Relaxed point defects in Ca3Sn2S3Se2 (I4/mmm)

Each is one defect in a periodic cell, named by the atoms that it adds and removes. Nearby atoms may have rearranged, and its site needn't be the most stable one. Unless it was free, the lattice is the bulk crystal's, which may come from another functional.

Ca in place of one Se atom (Ca28S27Se17Sn18, charge +4), relaxed in r2SCAN+rVV10:
90
Lattice="12.3461 0 0 0 12.3461 0 6.173 6.173 14.567" pbc="T T T"
S 6.16 2.059 0.042
Ca 4.064 4.066 0.003
S 2.081 6.173 0.036
S 10.272 6.171 0.045
Ca 4.08 8.271 0
S 1.99 2 0.119
S 2.009 10.324 0.104
S 6.174 10.291 0.057
S 6.099 6.16 0.154
Sn 10.245 2.417 2.469
Sn 10.26 9.897 2.453
Sn 1.836 1.794 2.772
Sn 5.931 6.082 2.843
Sn 1.921 10.439 2.825
Sn 6.143 2.05 2.873
Se 8.217 4.159 2.899
Se 12.429 4.189 2.872
Sn 10.332 6.148 2.853
Sn 2.109 6.162 2.863
Se 8.231 8.249 2.902
Se 12.3 8.187 2.879
Se 4.014 8.394 2.947
Sn 6.177 10.348 2.873
Se 4.058 12.425 2.934
Se 8.23 12.4 2.928
Se 3.869 3.925 2.958
Ca 10.881 12.323 3.976
S 10.337 6.172 5.848
Ca 4.143 4.12 5.895
Ca 8.295 4.106 5.891
Ca 12.416 4.103 5.885
S 6.238 6.174 5.851
S 14.45 6.178 5.863
Ca 4.158 8.233 5.889
Ca 8.299 8.251 5.892
Ca 12.408 8.25 5.895
S 6.228 10.274 5.884
S 14.476 10.294 5.935
S 10.443 10.424 5.919
Ca 4.174 12.354 5.911
S 10.455 14.259 5.913
S 6.221 14.426 5.878
S 14.47 14.399 5.934
Ca 8.148 12.357 5.983
Ca 12.69 12.356 6.403
S 4.167 4.145 8.731
S 8.29 4.113 8.729
S 12.386 4.113 8.731
Ca 6.237 6.174 8.658
Ca 10.356 6.176 8.67
Ca 14.412 6.182 8.67
S 4.171 8.214 8.729
S 8.285 8.24 8.745
S 12.382 8.25 8.728
Ca 14.493 10.245 8.748
Ca 6.213 10.305 8.687
Ca 10.331 10.297 8.735
S 4.154 12.354 8.748
Ca 6.215 14.4 8.686
Ca 10.336 14.406 8.729
Ca 14.491 14.459 8.748
S 8.271 12.355 8.762
S 12.416 12.349 8.991
Sn 8.267 8.23 11.509
Sn 16.479 8.236 11.455
Sn 8.261 16.453 11.509
Sn 16.48 16.453 11.459
Se 6.213 6.17 11.567
Se 10.307 6.169 11.595
Se 14.447 6.169 11.598
Sn 12.366 8.229 11.578
Se 6.209 10.278 11.577
Se 10.315 10.274 11.648
Se 14.443 10.29 11.62
Sn 16.495 12.35 11.575
Sn 8.262 12.35 11.589
Se 6.208 14.401 11.585
Se 10.337 14.408 11.637
Se 14.42 14.392 11.628
Sn 12.372 16.477 11.576
Sn 12.346 12.333 11.687
Ca 6.175 6.156 14.418
Ca 10.3 6.167 14.533
Ca 14.344 6.175 14.53
S 16.448 8.288 14.517
Ca 14.341 10.327 14.499
Ca 6.208 10.357 14.48
Ca 6.209 14.341 14.481
Ca 14.338 14.349 14.511
S 16.449 16.386 14.506

Ca in place of one Se atom (Ca28S27Se17Sn18, charge -2), relaxed in r2SCAN+rVV10:
90
Lattice="12.3461 0 0 0 12.3461 0 6.173 6.173 14.567" pbc="T T T"
Ca 4.176 4.093 0.037
Ca 8.292 4.13 0.042
S 6.211 6.154 0.014
Ca 4.136 8.227 0.043
Ca 8.262 8.2 0.03
Ca 4.123 12.314 0.031
Ca 8.263 12.322 0.029
Sn 10.652 2.037 2.425
Sn 10.638 9.862 2.473
Sn 2.043 1.913 2.808
Se 12.279 4.141 2.835
Se 12.941 8.596 2.828
Sn 6.181 2.09 2.904
Se 4.033 4.041 2.939
Se 8.431 4.298 2.905
Sn 2.052 6.169 2.889
Sn 10.323 6.296 2.878
Se 3.976 8.167 2.94
Se 8.07 8.18 2.921
Sn 6.027 10.175 2.904
Sn 12.777 11.95 2.855
Se 7.919 12.196 2.901
Se 4.208 12.492 2.934
Sn 6.135 6.144 2.956
Ca 10.224 12.203 4.236
Ca 8.282 4.083 5.788
Ca 12.352 4.061 5.828
S 10.351 6.182 5.835
Ca 4.076 8.212 5.843
Ca 8.243 8.209 5.844
Ca 12.418 8.3 5.79
Ca 4.112 4.122 5.856
S 14.396 6.145 5.878
S 6.176 6.155 5.859
S 6.124 10.233 5.91
Ca 4.075 12.31 5.855
S 6.127 14.409 5.898
S 10.252 10.268 6.044
S 10.293 14.277 5.977
S 14.472 14.436 5.967
S 14.492 10.252 6.07
Ca 7.897 12.325 6.101
Ca 12.691 12.325 6.103
S 8.257 4.104 8.548
Ca 6.241 6.136 8.618
Ca 10.298 6.157 8.642
S 4.125 4.135 8.708
S 12.351 4.105 8.684
Ca 14.378 6.163 8.669
S 4.138 8.179 8.719
S 8.238 8.219 8.674
S 12.358 8.214 8.696
Ca 6.161 10.245 8.706
S 4.15 12.353 8.725
Ca 6.182 14.448 8.7
Ca 10.287 14.404 8.719
Ca 14.438 14.42 8.737
Ca 10.307 10.266 8.759
Ca 14.435 10.26 8.768
S 8.196 12.337 8.796
S 12.379 12.347 8.831
Se 6.234 6.139 11.523
Sn 16.52 8.189 11.511
Se 14.446 6.13 11.63
Se 10.359 6.161 11.618
Sn 8.284 8.211 11.649
Se 6.22 10.255 11.604
Se 6.232 14.382 11.618
Sn 16.516 16.435 11.551
Sn 12.393 8.217 11.68
Se 10.342 10.266 11.669
Se 14.465 10.267 11.677
Sn 8.271 12.324 11.685
Sn 12.399 12.324 11.724
Sn 16.498 12.345 11.663
Se 10.343 14.348 11.655
Se 14.458 14.386 11.653
Sn 8.324 16.421 11.696
Sn 12.368 16.443 11.678
S 8.319 16.439 14.308
Ca 6.266 6.139 14.435
S 16.541 8.234 14.401
S 16.53 16.386 14.411
S 8.29 8.243 14.465
Ca 6.245 10.304 14.518
S 16.532 12.362 14.532
S 12.409 8.218 14.554
S 8.293 12.309 14.557
Ca 6.319 14.382 14.552
S 12.381 16.444 14.551

Ca in place of one Se atom (Ca28S27Se17Sn18, charge -4), loosely relaxed in r2SCAN+rVV10:
90
Lattice="12.3461 0 0 0 12.3461 0 6.173 6.173 14.567" pbc="T T T"
Ca 8.288 0.033 0.016
Ca 4.106 0.077 0.023
Ca 0.057 4.119 0.017
Ca 4.114 4.114 0.027
Ca 8.263 4.139 0.032
Ca 4.134 8.276 0.048
Ca 8.248 8.222 0.118
Ca 12.205 8.28 0.135
Sn 9.841 8.5 2.766
Sn 10.421 1.956 2.879
Sn 6.156 2.096 2.945
Se 3.866 3.642 2.922
Se 12.572 3.848 2.937
Sn 5.769 5.915 2.929
Sn 2.162 6.094 2.948
Se 7.317 8.052 2.879
Se 3.994 8.446 2.931
Sn 6.042 10.468 2.929
Sn 2.022 10.609 2.915
Se 8.352 12.227 2.932
Se 4.112 12.53 2.929
Sn 13.162 13.304 2.916
Se 8.15 4.409 2.959
Se 12.742 8.324 2.976
Ca 10.974 11.051 3.125
Sn 10.469 5.869 3.166
Ca 8.367 8.326 5.613
Ca 4.119 4.113 5.843
S 6.167 6.163 5.817
S 14.445 6.231 5.849
Ca 4.176 8.308 5.823
Ca 12.364 8.33 5.833
S 6.229 10.394 5.82
Ca 12.452 4.101 5.89
Ca 8.277 4.154 5.873
S 10.386 6.124 5.935
S 14.477 10.354 5.92
S 10.489 10.549 5.916
Ca 8.319 12.43 5.869
Ca 4.116 12.457 5.854
S 6.242 14.447 5.858
Ca 12.526 12.56 6.015
S 10.33 14.493 5.952
S 14.504 14.513 6.123
S 8.3 8.315 8.435
Ca 6.24 6.259 8.59
S 4.168 8.302 8.633
Ca 6.242 10.343 8.626
S 4.193 4.216 8.658
S 8.262 4.185 8.677
S 12.396 4.204 8.738
Ca 10.314 6.247 8.694
Ca 14.466 6.242 8.659
S 12.389 8.298 8.677
Ca 10.339 10.368 8.659
Ca 14.48 10.359 8.691
S 4.201 12.402 8.656
S 8.271 12.428 8.704
Ca 6.201 14.48 8.701
Ca 10.338 14.488 8.72
S 12.422 12.439 8.816
Ca 14.511 14.502 8.813
Se 6.276 6.265 11.52
Se 10.319 6.192 11.645
Se 14.447 6.227 11.625
Sn 8.324 8.324 11.616
Se 6.225 10.334 11.609
Se 14.42 10.304 11.638
Se 10.386 10.384 11.611
Sn 12.367 8.279 11.689
Sn 16.512 8.278 11.687
Sn 16.504 12.347 11.728
Sn 8.252 12.406 11.723
Sn 12.411 12.415 11.716
Se 6.198 14.42 11.693
Se 10.333 14.445 11.67
Sn 8.253 16.498 11.742
Sn 12.4 16.51 11.717
Sn 16.555 16.59 11.734
Se 14.497 14.497 11.75
S 8.306 8.318 14.225
S 16.478 8.293 14.427
S 16.5 12.259 14.391
S 16.594 16.701 14.411
Ca 6.289 6.328 14.452
S 12.383 8.258 14.532
S 12.317 12.315 14.541
S 8.265 16.502 14.481
S 12.358 16.538 14.532
S 8.243 12.382 14.554

Ca in place of one Se atom (Ca28S27Se17Sn18, charge +3, atomic moments summing to 0.5 μB), loosely relaxed in r2SCAN+rVV10:
90
Lattice="12.3461 0 0 0 12.3461 0 6.173 6.173 14.567" pbc="T T T"
S 6.155 2.053 0.033
Ca 4.067 4.075 0.012
S 2.074 6.175 0.03
S 10.269 6.167 0.033
Ca 4.08 8.266 0.011
S 1.979 2.005 0.117
S 6.096 6.161 0.13
S 2.003 10.321 0.076
S 6.165 10.293 0.05
Sn 10.277 2.409 2.446
Sn 10.269 9.895 2.453
Sn 1.76 1.762 2.798
Sn 10.318 6.149 2.849
Sn 1.908 10.467 2.834
Sn 6.139 2.049 2.869
Se 3.972 4.054 2.949
Se 8.193 4.145 2.886
Se 12.414 4.195 2.857
Sn 5.953 6.105 2.864
Sn 2.121 6.165 2.859
Se 12.285 8.184 2.872
Se 8.239 8.285 2.887
Se 4.025 8.351 2.943
Sn 6.168 10.344 2.879
Se 4.025 12.427 2.931
Se 8.215 12.394 2.93
Ca 10.885 12.324 3.955
Ca 4.14 4.123 5.89
Ca 8.285 4.107 5.878
Ca 12.407 4.101 5.874
S 6.229 6.172 5.879
S 10.333 6.17 5.851
S 14.438 6.177 5.869
Ca 4.151 8.227 5.881
Ca 8.29 8.245 5.881
Ca 12.398 8.25 5.88
S 6.22 10.273 5.885
S 14.466 10.295 5.937
S 10.434 10.42 5.915
Ca 4.164 12.355 5.905
S 10.447 14.261 5.907
S 6.215 14.421 5.879
S 14.466 14.399 5.95
Ca 8.147 12.356 5.973
Ca 12.676 12.356 6.392
S 4.155 4.143 8.735
S 8.282 4.111 8.719
S 12.373 4.116 8.723
Ca 6.23 6.173 8.674
Ca 10.341 6.174 8.671
Ca 14.399 6.184 8.674
S 4.159 8.218 8.726
S 8.276 8.244 8.731
S 12.369 8.249 8.718
Ca 14.479 10.249 8.747
Ca 6.204 10.303 8.687
Ca 10.323 10.296 8.734
S 4.146 12.355 8.742
Ca 6.211 14.403 8.687
Ca 10.327 14.406 8.727
S 8.263 12.354 8.756
Ca 14.476 14.457 8.753
S 12.405 12.349 8.979
Sn 8.248 8.224 11.524
Sn 16.477 8.241 11.474
Sn 8.253 16.462 11.547
Sn 16.475 16.454 11.474
Se 6.205 6.157 11.594
Se 10.31 6.163 11.607
Se 14.441 6.166 11.606
Sn 12.356 8.225 11.594
Se 6.208 10.272 11.583
Se 14.433 10.27 11.623
Sn 8.255 12.345 11.6
Sn 16.48 12.343 11.587
Se 6.203 14.396 11.591
Se 10.322 14.392 11.643
Se 14.43 14.394 11.634
Sn 12.358 16.474 11.592
Se 10.312 10.273 11.653
Sn 12.344 12.341 11.7
Ca 6.161 6.158 14.477
Ca 10.278 6.17 14.546
Ca 14.341 6.174 14.539
S 16.437 8.295 14.487
Ca 14.336 10.326 14.507
Ca 6.206 10.35 14.481
Ca 6.203 14.346 14.489
Ca 14.333 14.348 14.517
S 16.438 16.384 14.502

Ca in place of one Se atom (Ca28S27Se17Sn18, charge +1, atomic moments summing to 0.5 μB), loosely relaxed in r2SCAN+rVV10:
90
Lattice="12.3461 0 0 0 12.3461 0 6.173 6.173 14.567" pbc="T T T"
S 6.163 2.049 0.011
Ca 4.087 4.083 0.046
S 2.08 6.174 0.004
Ca 4.106 8.254 0.024
S 2.023 10.312 0.005
S 6.167 10.306 0.017
Ca 12.326 12.329 0.028
S 1.991 2.024 0.051
S 6.116 6.167 0.097
Sn 10.29 9.83 2.352
Sn 10.314 2.419 2.462
Sn 10.306 6.211 2.823
Sn 1.745 1.81 2.895
Sn 6.129 2.073 2.882
Se 8.179 4.178 2.887
Se 12.391 4.211 2.855
Sn 2.147 6.153 2.878
Se 8.034 8.163 2.925
Se 12.388 8.206 2.877
Se 4.039 8.316 2.947
Sn 6.156 10.316 2.913
Sn 1.836 10.533 2.859
Se 4.025 12.428 2.936
Se 8.231 12.384 2.93
Se 3.931 4.002 2.953
Sn 5.993 6.149 2.954
Ca 10.95 12.243 3.867
S 10.331 6.174 5.842
Ca 4.146 4.125 5.865
Ca 8.272 4.121 5.852
Ca 12.4 4.102 5.852
S 6.213 6.173 5.902
S 14.436 6.18 5.859
Ca 4.148 8.228 5.871
Ca 8.268 8.23 5.863
Ca 12.396 8.259 5.862
S 6.213 10.283 5.874
S 14.467 10.298 5.937
S 10.425 10.394 5.9
Ca 8.186 12.348 5.94
Ca 4.16 12.357 5.891
S 10.454 14.255 5.865
S 6.224 14.412 5.865
S 14.472 14.406 5.955
Ca 12.655 12.362 6.347
S 4.158 4.141 8.702
S 8.285 4.106 8.682
S 12.369 4.119 8.697
Ca 6.234 6.177 8.688
Ca 10.329 6.175 8.662
Ca 14.404 6.178 8.665
S 4.155 8.222 8.717
S 8.277 8.245 8.702
S 12.371 8.246 8.704
Ca 6.216 10.295 8.679
Ca 10.317 10.289 8.724
Ca 14.477 10.257 8.742
S 4.154 12.356 8.728
S 8.266 12.354 8.732
Ca 6.218 14.408 8.675
Ca 10.328 14.408 8.707
Ca 14.475 14.458 8.757
S 12.405 12.346 8.955
Sn 16.475 8.236 11.526
Sn 16.476 16.449 11.514
Se 6.191 6.148 11.637
Se 10.311 6.16 11.615
Se 14.434 6.165 11.607
Sn 8.235 8.214 11.629
Sn 12.353 8.224 11.633
Se 6.203 10.28 11.586
Se 14.43 10.275 11.634
Sn 8.259 12.348 11.628
Sn 16.476 12.354 11.616
Se 6.203 14.397 11.591
Se 10.319 14.397 11.644
Sn 8.246 16.466 11.625
Sn 12.359 16.468 11.64
Se 10.303 10.269 11.669
Se 14.421 14.388 11.653
Sn 12.344 12.35 11.758
S 16.454 16.411 14.373
Ca 14.364 6.177 14.549
S 16.434 8.298 14.458
Ca 6.207 10.328 14.496
Ca 14.348 10.324 14.537
Ca 6.211 14.361 14.491
Ca 10.26 6.18 14.565
S 16.455 12.346 14.561
Ca 14.353 14.369 14.562

Ca in place of one Se atom (Ca28S27Se17Sn18, charge -1, atomic moments summing to 0.5 μB), relaxed in r2SCAN+rVV10:
90
Lattice="12.3461 0 0 0 12.3461 0 6.173 6.173 14.567" pbc="T T T"
Ca 4.139 4.085 0.037
Ca 8.24 4.156 0.003
S 6.172 6.156 0.035
Ca 4.128 8.233 0.023
Ca 8.233 8.199 0.026
S 6.195 10.276 0.007
Ca 4.108 12.318 0.018
Ca 8.236 12.322 0.014
Sn 10.448 2.285 2.479
Sn 10.645 9.741 2.473
Sn 1.928 1.847 2.827
Se 12.311 4.156 2.842
Sn 10.332 6.402 2.834
Se 13.11 8.758 2.823
Sn 6.117 2.094 2.899
Se 3.841 3.956 2.934
Se 8.514 4.258 2.868
Sn 6.058 6.094 2.941
Sn 2.055 6.187 2.881
Se 7.975 8.04 2.926
Se 4.092 8.116 2.94
Sn 6.073 10.226 2.892
Sn 13.008 11.596 2.923
Se 7.97 12.27 2.907
Se 4.183 12.459 2.934
Ca 10.375 12.218 4.126
Ca 8.284 4.095 5.785
Ca 12.364 4.079 5.839
S 10.352 6.196 5.824
Ca 8.249 8.215 5.849
Ca 12.422 8.314 5.796
Ca 4.112 4.115 5.852
S 6.181 6.153 5.871
S 14.405 6.157 5.873
Ca 4.104 8.209 5.869
S 6.15 10.241 5.905
Ca 4.104 12.311 5.871
S 10.33 14.275 5.935
S 6.152 14.408 5.885
S 10.258 10.303 6.012
S 14.468 14.426 5.972
S 14.526 10.234 6.084
Ca 7.976 12.325 6.053
Ca 12.712 12.299 6.148
S 8.267 4.105 8.538
Ca 10.303 6.163 8.639
S 4.13 4.134 8.707
S 12.352 4.108 8.697
Ca 6.243 6.138 8.651
Ca 14.382 6.169 8.672
S 8.244 8.22 8.689
S 12.356 8.222 8.701
Ca 6.176 10.255 8.705
S 4.156 12.358 8.747
Ca 6.195 14.443 8.691
Ca 10.295 14.401 8.704
Ca 14.444 14.423 8.745
S 4.151 8.179 8.751
Ca 10.303 10.268 8.751
Ca 14.448 10.251 8.784
S 8.214 12.34 8.783
S 12.379 12.342 8.859
Sn 16.509 8.194 11.515
Se 6.212 6.14 11.569
Se 14.441 6.136 11.626
Se 10.355 6.168 11.608
Sn 8.26 8.199 11.644
Se 6.213 10.256 11.605
Sn 16.501 12.357 11.637
Se 6.229 14.391 11.609
Se 10.336 14.357 11.641
Sn 16.512 16.442 11.554
Sn 12.358 16.453 11.647
Sn 12.379 8.217 11.656
Se 10.323 10.257 11.668
Se 14.464 10.271 11.672
Sn 8.262 12.328 11.657
Sn 12.378 12.328 11.703
Se 14.447 14.385 11.658
Sn 8.306 16.444 11.676
S 8.317 16.436 14.287
S 16.521 16.385 14.433
S 8.248 8.231 14.499
S 16.493 8.271 14.476
Ca 6.238 10.316 14.509
Ca 6.323 14.39 14.532
Ca 6.253 18.472 14.489
S 12.382 8.221 14.565
S 8.285 12.322 14.565
S 16.518 12.374 14.553

Ca in place of one Se atom (Ca28S27Se17Sn18, charge -3, atomic moments summing to 0.6 μB), loosely relaxed in r2SCAN+rVV10:
90
Lattice="12.3461 0 0 0 12.3461 0 6.173 6.173 14.567" pbc="T T T"
Ca 4.111 0.093 0.024
Ca 8.266 0.07 0.008
Ca 4.099 4.154 0
Ca 8.271 4.166 0.012
Ca 4.13 8.28 0.043
Ca 8.264 8.269 0.095
Ca 12.228 8.288 0.123
Sn 9.93 8.347 2.721
Sn 6.121 2.197 2.946
Se 3.775 3.876 2.919
Sn 5.88 5.875 2.917
Se 4.055 7.988 2.933
Se 7.362 8.101 2.873
Sn 5.988 10.485 2.939
Se 8.203 12.208 2.941
Se 4.162 12.719 2.933
Sn 13.108 13.151 2.894
Sn 10.448 1.915 2.994
Se 12.389 3.862 2.986
Se 8.425 4.255 2.982
Sn 2.06 6.116 2.955
Se 12.807 8.538 2.976
Sn 2.112 10.639 2.967
Ca 10.876 10.985 3.08
Sn 10.521 5.793 3.285
Ca 8.36 8.352 5.605
S 6.183 6.173 5.802
Ca 4.167 8.289 5.834
Ca 12.373 8.351 5.83
S 6.22 10.384 5.811
S 6.231 14.472 5.848
Ca 4.108 4.137 5.861
Ca 8.263 4.148 5.9
S 10.409 6.083 5.93
S 14.424 6.23 5.851
S 14.487 10.352 5.925
S 10.452 10.542 5.883
Ca 8.29 12.43 5.881
Ca 4.128 12.461 5.855
S 10.325 14.481 5.927
Ca 12.481 4.069 5.952
Ca 12.517 12.512 6.015
S 14.499 14.492 6.084
S 8.31 8.305 8.425
Ca 6.247 6.264 8.586
S 4.171 8.302 8.644
Ca 6.245 10.34 8.625
Ca 10.334 10.357 8.643
S 4.213 12.404 8.639
S 4.187 4.22 8.671
S 8.271 4.183 8.672
Ca 10.32 6.242 8.705
Ca 14.465 6.254 8.661
S 12.388 8.299 8.661
Ca 14.49 10.363 8.692
S 8.273 12.427 8.698
Ca 6.205 14.484 8.699
Ca 10.338 14.482 8.716
S 12.401 4.195 8.751
S 12.414 12.429 8.802
Ca 14.512 14.486 8.79
Se 6.278 6.274 11.514
Se 10.314 6.194 11.645
Se 14.449 6.234 11.621
Sn 8.322 8.326 11.618
Se 6.231 10.34 11.603
Se 14.416 10.301 11.629
Se 10.389 10.392 11.596
Sn 12.356 8.295 11.683
Sn 16.508 8.292 11.701
Sn 16.505 12.349 11.725
Sn 8.246 12.42 11.714
Sn 12.41 12.427 11.7
Se 6.193 14.424 11.682
Se 10.338 14.448 11.66
Se 14.503 14.509 11.726
Sn 8.253 16.507 11.744
Sn 12.401 16.516 11.711
Sn 16.542 16.597 11.731
S 8.299 8.325 14.239
Ca 6.287 6.31 14.424
S 16.507 12.269 14.368
S 12.372 8.299 14.532
S 16.476 8.299 14.469
S 12.328 12.335 14.54
S 8.276 16.513 14.467
S 12.352 16.551 14.538
S 16.565 16.706 14.462
Ca 6.221 10.295 14.56
S 8.215 12.397 14.552

Sn in place of one S atom (Ca27S26Se18Sn19, charge -2), relaxed in r2SCAN+rVV10:
90
Lattice="12.3461 0 0 0 12.3461 0 6.173 6.173 14.567" pbc="T T T"
Ca 8.319 4.027 -0.001
Sn 6.173 6.173 2.74
Sn 2.061 2.057 2.915
Sn 6.176 2.076 2.875
Sn 10.286 2.062 2.931
Se 12.347 4.139 2.939
Sn 2.082 6.171 2.881
Sn 10.271 6.173 2.88
Se 12.332 8.228 2.94
Sn 2.064 10.284 2.932
Sn 6.18 10.267 2.88
Sn 10.29 10.284 2.913
Se 4.12 12.362 2.938
Se 8.213 12.35 2.939
Se 12.341 12.35 2.919
Se 4.07 4.087 2.969
Se 8.263 4.085 2.957
Se 4.082 8.271 2.957
Se 8.258 8.275 2.97
S 10.284 10.269 5.843
S 14.425 10.267 5.847
Ca 12.352 12.338 5.815
S 10.282 14.411 5.843
S 14.423 14.409 5.842
Ca 4.149 4.139 5.893
Ca 8.205 4.14 5.89
Ca 12.351 4.117 5.873
S 10.297 6.167 5.87
S 14.409 6.169 5.87
Ca 4.151 8.197 5.887
Ca 8.207 8.198 5.893
Ca 12.35 8.221 5.873
S 6.182 10.283 5.871
Ca 4.128 12.341 5.873
Ca 8.232 12.34 5.873
S 6.182 14.396 5.871
S 6.183 6.166 6.03
S 12.341 12.352 8.528
S 4.1 4.109 8.716
S 8.242 4.107 8.714
S 12.342 4.123 8.687
Ca 6.172 6.18 8.744
Ca 10.293 6.177 8.684
Ca 14.396 6.177 8.685
S 8.241 8.249 8.714
S 12.342 8.235 8.688
S 4.098 8.251 8.711
Ca 6.174 10.298 8.685
Ca 10.316 10.321 8.666
Ca 14.373 10.323 8.671
S 4.114 12.35 8.687
S 8.227 12.35 8.686
Ca 6.173 14.399 8.685
Ca 10.318 14.377 8.668
Ca 14.374 14.379 8.665
Se 6.181 6.163 11.641
Se 10.313 6.169 11.619
Se 14.404 6.155 11.62
Sn 8.233 8.231 11.644
Sn 16.46 8.233 11.627
Se 10.263 10.24 11.59
Se 14.445 10.248 11.602
Se 6.193 10.289 11.62
Se 6.179 14.38 11.621
Se 10.262 14.431 11.602
Se 14.451 14.427 11.59
Sn 8.238 16.455 11.628
Sn 16.461 16.459 11.644
Sn 12.345 8.251 11.676
Sn 8.253 12.345 11.683
Sn 16.444 12.346 11.681
Sn 12.347 16.441 11.681
Sn 12.351 12.342 11.821
Ca 6.174 6.171 14.564
Ca 14.413 6.174 14.563
S 8.198 8.194 14.562
S 12.347 8.161 14.564
S 16.501 8.192 14.562
Ca 10.203 10.199 14.563
Ca 6.172 10.281 14.563
S 8.166 12.343 14.562
Sn 12.348 12.344 14.561
S 16.531 12.346 14.562
Ca 6.178 14.407 14.564
Ca 10.204 14.489 14.562
Ca 14.493 14.489 14.564
S 8.196 16.497 14.564
S 12.35 16.526 14.563
S 16.498 16.493 14.563
Ca 10.286 18.514 14.563

Sn in place of one S atom (Ca27S26Se18Sn19, charge -1, atomic moments summing to 0.5 μB), relaxed in r2SCAN+rVV10:
90
Lattice="12.3461 0 0 0 12.3461 0 6.173 6.173 14.567" pbc="T T T"
Ca 8.325 3.986 0.003
Ca 0 4.115 0
Ca 8.33 8.361 0.01
S 10.325 10.321 0.004
Ca 4.115 12.343 -0.001
Sn 6.247 6.203 2.796
Sn 2.068 2.061 2.938
Sn 6.178 2.073 2.891
Sn 10.304 2.06 2.941
Se 4.083 4.103 2.928
Se 12.353 4.133 2.941
Sn 2.087 6.168 2.892
Sn 10.296 6.162 2.891
Se 12.337 8.237 2.94
Sn 2.073 10.289 2.944
Sn 6.172 10.287 2.895
Sn 10.314 10.305 2.938
Se 12.332 12.348 2.934
Se 4.117 12.367 2.943
Se 8.221 12.358 2.941
Se 8.259 4.095 2.963
Se 4.088 8.264 2.957
Se 8.251 8.263 2.97
S 10.285 10.272 5.843
S 14.421 10.271 5.848
Ca 12.351 12.339 5.844
S 10.288 14.405 5.847
S 14.422 14.407 5.85
Ca 4.144 4.133 5.874
Ca 8.217 4.131 5.892
Ca 12.349 4.12 5.878
S 10.295 6.17 5.866
S 14.411 6.168 5.863
Ca 4.145 8.205 5.888
Ca 8.214 8.205 5.903
Ca 12.35 8.221 5.879
S 6.183 10.282 5.864
Ca 4.13 12.339 5.878
Ca 8.23 12.341 5.877
S 6.181 14.396 5.864
S 6.181 6.165 5.977
S 12.343 12.351 8.58
S 4.101 4.109 8.708
S 8.237 4.111 8.711
S 12.342 4.121 8.694
Ca 6.173 6.178 8.713
Ca 10.295 6.175 8.68
Ca 14.393 6.178 8.68
S 4.102 8.246 8.71
S 8.24 8.245 8.715
S 12.34 8.236 8.694
Ca 6.174 10.296 8.679
Ca 10.31 10.313 8.655
Ca 14.379 10.312 8.67
S 4.111 12.349 8.695
S 8.229 12.347 8.691
Ca 6.175 14.396 8.679
Ca 10.309 14.385 8.665
Ca 14.378 14.384 8.683
Se 14.407 6.15 11.617
Se 6.191 6.169 11.626
Se 10.303 6.16 11.619
Sn 8.211 8.212 11.622
Sn 16.45 8.228 11.616
Se 6.187 10.279 11.62
Se 10.272 10.254 11.589
Se 14.436 10.253 11.603
Se 6.172 14.384 11.619
Se 10.265 14.422 11.596
Se 14.44 14.413 11.631
Sn 8.22 16.457 11.619
Sn 16.455 16.456 11.622
Sn 12.351 8.231 11.663
Sn 16.437 12.349 11.667
Sn 8.228 12.355 11.668
Sn 12.346 16.444 11.667
Sn 12.276 12.314 11.762
Ca 10.195 10.156 14.549
Ca 6.175 6.172 14.564
Ca 14.41 6.173 14.562
S 8.199 8.195 14.556
S 12.349 8.165 14.562
S 16.503 8.189 14.564
S 8.204 12.345 14.56
Sn 12.349 12.345 14.563
S 16.493 12.345 14.565
Ca 6.177 14.401 14.562
Ca 10.199 14.531 14.557
S 8.193 16.499 14.562
S 12.35 16.524 14.564

Sn in place of one Se atom (Ca27S27Se17Sn19, charge -2), relaxed in r2SCAN+rVV10:
90
Lattice="12.3461 0 0 0 12.3461 0 6.173 6.173 14.567" pbc="T T T"
Ca 4.117 4.117 0.026
Ca 8.227 4.118 0.025
Ca 12.346 4.108 0.019
Ca 4.119 8.226 0.028
Ca 8.227 8.228 0.026
Ca 12.346 8.234 0.016
Ca 4.11 12.346 0.016
Ca 8.236 12.346 0.018
Sn 2.007 2.005 2.935
Sn 10.354 1.99 2.922
Sn 6.173 2.093 2.934
Se 12.318 4.144 2.94
Se 4.138 4.155 2.936
Se 8.191 4.157 2.94
Sn 2.093 6.17 2.937
Sn 6.17 6.177 2.919
Sn 10.253 6.176 2.932
Se 4.138 8.205 2.944
Se 8.192 8.211 2.935
Se 12.354 8.219 2.937
Sn 6.176 10.252 2.934
Sn 10.342 10.339 2.924
Sn 1.987 10.359 2.913
Se 4.128 12.34 2.938
Sn 12.342 12.35 2.926
Se 8.2 12.369 2.939
Ca 4.116 4.109 5.849
Ca 8.239 8.233 5.847
Ca 8.241 4.107 5.853
Ca 12.347 4.095 5.866
S 6.179 6.169 5.851
S 10.3 6.169 5.856
S 14.401 6.168 5.858
Ca 4.115 8.232 5.854
Ca 12.351 8.245 5.864
S 6.181 10.288 5.857
S 10.281 10.268 5.913
S 14.423 10.268 5.913
Ca 4.106 12.337 5.865
Ca 8.254 12.34 5.865
S 6.18 14.391 5.856
S 10.281 14.41 5.916
S 14.424 14.411 5.911
Ca 12.352 12.34 5.969
Ca 6.169 6.178 8.645
S 4.11 4.125 8.667
S 8.22 4.126 8.667
S 12.337 4.129 8.7
Ca 10.275 6.177 8.672
Ca 14.401 6.179 8.674
S 4.109 8.236 8.67
S 8.22 8.235 8.664
S 12.336 8.231 8.698
Ca 6.169 10.286 8.673
Ca 10.273 10.281 8.699
Ca 14.407 10.281 8.7
S 4.115 12.351 8.699
S 8.217 12.351 8.7
Ca 6.171 14.413 8.672
Ca 10.274 14.415 8.701
Ca 14.407 14.416 8.699
S 12.336 12.352 8.764
Se 6.183 6.163 11.558
Se 10.302 6.163 11.633
Se 14.409 6.163 11.633
Se 6.183 10.282 11.633
Se 10.299 10.278 11.643
Se 14.411 10.281 11.645
Se 6.184 14.39 11.633
Se 10.297 14.393 11.647
Se 14.413 14.392 11.643
Sn 8.232 8.234 11.684
Sn 12.344 8.23 11.686
Sn 16.461 8.231 11.688
Sn 8.228 12.345 11.687
Sn 12.345 12.346 11.691
Sn 16.462 12.347 11.685
Sn 8.232 16.461 11.692
Sn 12.344 16.463 11.686
Sn 16.459 16.46 11.679
Ca 6.169 6.174 14.45
S 8.247 8.248 14.47
S 12.346 8.231 14.545
S 16.443 8.248 14.477
S 8.23 12.346 14.546
S 12.345 12.346 14.549
S 16.461 12.346 14.545
S 8.248 16.443 14.48
S 16.443 16.444 14.471
S 12.345 16.462 14.546
